Relaxed point defects in AlSbO4 (I41md)

Each is one defect in a periodic cell, named by the atoms that it adds and removes. Nearby atoms may have rearranged, and its site needn't be the most stable one. Unless it was free, the lattice is the bulk crystal's, which may come from another functional.

One interstitial F atom (Al16FO64Sb16, charge -1), loosely relaxed in r2SCAN:
97
Lattice="6.4182 -6.4182 5.9517 6.4182 6.4182 5.9517 -6.4182 -6.4182 5.9517" pbc="T T T"
O 1.256 0.01 1.461
O -0.029 -1.966 2.905
O 3.235 -1.27 3.013
O 3.246 1.283 3.011
O -1.964 -3.233 4.43
O 2.011 -3.191 4.415
O 4.457 -3.198 4.416
Al 3.226 0.015 4.429
O 4.478 3.266 4.444
Sb 0.024 -3.191 4.496
O 1.289 -0.008 4.497
Al -6.391 -6.399 5.935
O -3.201 -5.198 5.914
O 3.235 -5.197 5.882
O 3.226 -1.219 5.908
O 3.184 1.231 5.887
O 0.011 -4.462 5.983
Sb -3.186 -3.21 6.003
Sb 3.237 -3.21 5.993
O 0.013 -1.919 5.981
O 6.439 -1.917 5.987
Sb 3.273 -6.492 7.418
O -1.202 -6.405 7.39
O 1.237 -6.372 7.409
O 5.267 -6.045 7.442
Al 0.025 -3.199 7.392
Al 6.445 -3.205 7.402
O 1.217 0.004 7.402
O 5.2 0.002 7.376
O 7.643 0.015 7.386
Al 6.43 3.185 7.392
Sb -3.182 -6.415 7.486
O -1.912 -3.197 7.484
O 1.958 -3.209 7.463
O 4.521 -3.205 7.467
Sb 3.208 0.031 7.473
O 4.492 2.786 7.54
O 0.019 -8.394 8.876
O 3.211 -5.18 8.922
O 0.013 -4.412 8.884
O 6.5 -4.386 8.915
Al -3.19 -3.203 8.906
Al 3.251 -3.243 8.872
O 0.034 -1.977 8.872
O 6.444 -1.962 8.885
O 3.23 -1.285 8.939
O 9.617 -1.268 8.949
O 6.474 2.007 8.886
Al 3.235 3.14 8.902
O 3.256 -7.726 8.951
Sb 0.034 -6.399 8.958
Sb 6.434 -6.374 8.977
Sb 6.391 0.023 8.951
O 3.145 1.232 9.012
Al 3.228 -6.422 10.338
O 2.045 -3.242 10.34
O 2.016 -9.611 10.376
O -1.249 -6.41 10.439
O 1.3 -6.432 10.443
O 8.452 -3.252 10.381
Sb 0.06 -3.194 10.45
O 4.473 -3.216 10.37
Al 3.205 -0.03 10.375
O 5.132 0.009 10.447
Al 9.569 0.008 10.354
O 7.651 0.107 10.396
Sb 0.03 -9.602 10.453
O 5.159 -6.399 10.457
Sb 6.474 -3.183 10.469
O 1.276 0.003 10.456
O 9.146 -1.19 11.734
O 3.227 -5.199 11.847
O 0.065 -10.873 11.912
O 3.232 -7.64 11.851
Al 0.02 -6.409 11.85
Al 6.433 -6.4 11.869
O 0.05 -4.489 11.91
O 6.442 -4.47 11.946
Sb 3.234 -3.212 11.939
O 0.256 -1.951 11.921
O 6.425 -1.911 11.943
O 3.227 -1.226 11.861
Al 6.449 0.022 11.856
Sb 9.693 -3.138 11.988
F 11.019 -1.588 12.716
Al 6.449 -3.198 13.349
O 1.958 -9.616 13.43
Sb 3.211 -6.412 13.421
O 5.203 -6.414 13.353
O 1.974 -3.234 13.437
O 4.513 -3.203 13.421
O 8.38 -3.207 13.449
O 6.428 -4.424 14.842
Al 3.239 -3.206 14.834
Sb 6.415 -6.411 14.938
O 3.244 -5.14 14.905
O 5.139 -6.461 16.433

One interstitial F atom (Al16FO64Sb16, charge +1), loosely relaxed in r2SCAN:
97
Lattice="6.4182 -6.4182 5.9517 6.4182 6.4182 5.9517 -6.4182 -6.4182 5.9517" pbc="T T T"
O 1.266 -0.011 1.488
O 0 -1.962 2.938
O 3.231 -1.252 3.012
O 3.224 1.303 3.012
O -2.001 -3.198 4.424
O 1.986 -3.172 4.416
O 4.43 -3.159 4.412
Al 3.229 0.02 4.42
O 4.454 3.231 4.42
Sb -0.005 -3.178 4.508
O 1.288 0.023 4.505
O -3.235 -5.174 5.921
O 3.116 -5.183 5.896
O 3.236 -1.208 5.901
O 3.237 1.242 5.9
O 0.01 -4.463 5.98
Sb 3.203 -3.195 5.99
O 6.412 -1.962 5.963
O 0.001 -1.911 5.987
O 6.433 1.94 5.988
O 6.395 4.469 5.967
O 1.262 -0.001 7.34
O -1.197 -6.399 7.396
O 1.236 -6.421 7.394
O 5.239 -6.411 7.423
Al 0.011 -3.2 7.389
O 4.531 -3.234 7.437
O 5.216 0.006 7.376
O 7.634 -0.015 7.395
Al 6.418 3.216 7.404
Sb -3.165 -6.396 7.493
Sb 3.232 -6.403 7.475
O -1.912 -3.192 7.479
O 1.952 -3.178 7.48
Al 6.471 -3.052 7.496
Sb 3.243 0.014 7.463
O 4.495 3.223 7.478
O 0.008 -8.408 8.877
O 0.023 -4.431 8.866
O 6.453 -4.385 8.897
Al 3.235 -3.202 8.879
O 0.008 -1.981 8.882
O 6.399 -1.929 8.934
O 3.238 -1.263 8.944
Sb 0.09 -0.01 8.885
O 9.54 1.317 8.947
O 6.42 2.017 8.882
O 3.215 -7.679 8.961
Sb 0.03 -6.422 8.966
Sb 6.427 -6.384 8.997
O 3.226 -5.127 8.953
O 9.621 -1.238 8.972
Sb 6.398 0.049 8.965
O 3.192 1.282 8.953
Sb -0.023 -9.645 10.416
O 1.961 -9.648 10.389
O -1.251 -6.403 10.44
Al 3.219 -6.4 10.371
Sb 0.019 -3.239 10.439
O 2 -3.186 10.366
O 4.443 -3.195 10.372
O 8.421 -3.173 10.383
O 1.274 -0.051 10.446
Al 3.237 0.011 10.369
Al 9.459 0.03 10.354
O 1.294 -6.409 10.452
O 5.145 -6.386 10.457
Sb 6.432 -3.192 10.482
O 5.13 0.045 10.45
O 7.642 0.011 10.455
O -0.904 -11.828 11.064
Al 0.019 -6.405 11.848
Al 6.417 -6.401 11.847
O 9.659 -1.19 11.842
O 3.224 -7.616 11.856
O 3.207 -5.176 11.86
O 6.43 -4.471 11.946
Sb 3.22 -3.19 11.944
Sb 9.645 -3.186 11.947
O 6.41 -1.91 11.944
O 3.217 -1.196 11.862
Al 6.408 0.024 11.868
Sb 3.214 -9.597 11.966
Al 0.161 -0.157 11.966
F 0.417 -10.742 12.206
O 5.216 -6.399 13.332
Al 6.428 -3.187 13.338
Sb 3.217 -6.394 13.433
O 1.925 -3.157 13.407
O 4.486 -3.2 13.431
O 8.363 -3.182 13.418
O 1.979 -9.5 13.481
O 6.461 -4.438 14.795
Al 3.187 -3.174 14.825
Al 9.624 -3.191 14.838
Al 3.24 -9.594 14.853
O 4.977 -6.442 16.136

One interstitial F atom (Al16FO64Sb16, atomic moments summing to 0.9 μB), loosely relaxed in r2SCAN:
97
Lattice="6.4182 -6.4182 5.9517 6.4182 6.4182 5.9517 -6.4182 -6.4182 5.9517" pbc="T T T"
O 1.252 0.046 1.454
O 0.037 -1.961 2.921
O 3.236 -1.263 3.006
O 3.235 1.292 3.014
O -2 -3.217 4.424
O 1.997 -3.196 4.409
O 4.434 -3.198 4.418
Al 3.21 0.006 4.415
Sb 0.001 -3.194 4.49
O 1.277 0.009 4.482
O 4.462 3.239 4.459
O -3.195 -5.185 5.913
O 3.219 -5.192 5.889
O 3.219 -1.223 5.897
O 3.149 1.203 5.874
O 0.007 -4.465 5.976
O 6.438 -4.452 5.982
Sb -3.189 -3.2 6.021
Sb 3.207 -3.207 5.986
O 0 -1.921 5.97
O 6.416 -1.902 5.989
O 6.432 2.005 6.002
Sb 3.21 3.195 6.019
F 4.976 4.168 6.893
O -1.203 -6.392 7.393
O 1.232 -6.39 7.4
O 5.228 -6.322 7.371
Al 0.016 -3.191 7.387
Al 6.43 -3.182 7.396
O 1.217 0.003 7.378
O 5.194 0.017 7.389
O 7.649 0.033 7.383
Al 6.61 3.299 7.362
Sb -3.184 -6.4 7.484
Sb 3.227 -6.419 7.457
O -1.911 -3.194 7.491
O 1.944 -3.209 7.467
O 4.495 -3.205 7.457
Sb 3.2 -0.007 7.471
O 4.228 2.569 7.689
O -0.004 -8.375 8.893
O 3.246 -7.716 8.934
O 3.235 -5.16 8.942
O 0.012 -4.402 8.885
O 6.441 -4.398 8.881
Al -3.185 -3.194 8.906
Al 3.239 -3.221 8.868
O 0.03 -1.961 8.862
O 6.435 -1.954 8.875
O 6.475 2.033 8.851
Al 3.075 -9.631 8.965
Sb 0.015 -6.386 8.97
Sb 6.425 -6.382 8.958
O 3.224 -1.282 8.953
O 9.639 -1.263 8.957
Sb 6.425 0.038 8.955
O 3.072 1.241 8.988
O 9.662 1.283 8.962
O 2.048 -3.272 10.333
O 4.468 -3.201 10.349
O 1.966 -9.591 10.422
O 1.293 -6.397 10.45
Al 3.227 -6.412 10.364
O 5.149 -6.408 10.437
Sb 0.057 -3.162 10.442
Sb 6.451 -3.18 10.449
O 8.431 -3.203 10.375
Al 3.216 -0.015 10.379
O 7.693 0.036 10.431
Al 9.629 0.003 10.367
O 1.304 0.093 10.417
O 5.142 0.051 10.426
Sb -0.013 -9.597 10.464
O -1.26 -6.378 10.455
Al 6.426 -6.399 11.85
O 0.436 -1.849 11.816
O 9.511 -1.215 11.839
Al 0.07 0.048 11.845
O 3.226 -7.63 11.859
Al 0.007 -6.386 11.861
O 3.236 -5.187 11.854
O 6.429 -4.461 11.926
Sb 3.254 -3.197 11.916
O 6.408 -1.898 11.92
O 3.247 -1.209 11.854
Al 6.43 0.026 11.852
O 5.208 -6.399 13.342
Al 6.409 -3.177 13.339
O 1.95 -9.606 13.438
Sb 3.223 -6.403 13.429
O 2.02 -3.214 13.431
O 4.515 -3.192 13.413
O 8.306 -3.147 13.427
O 6.414 -4.4 14.836
Al 3.25 -3.202 14.838
Sb 6.43 -6.39 14.917
O 5.168 -6.443 16.419
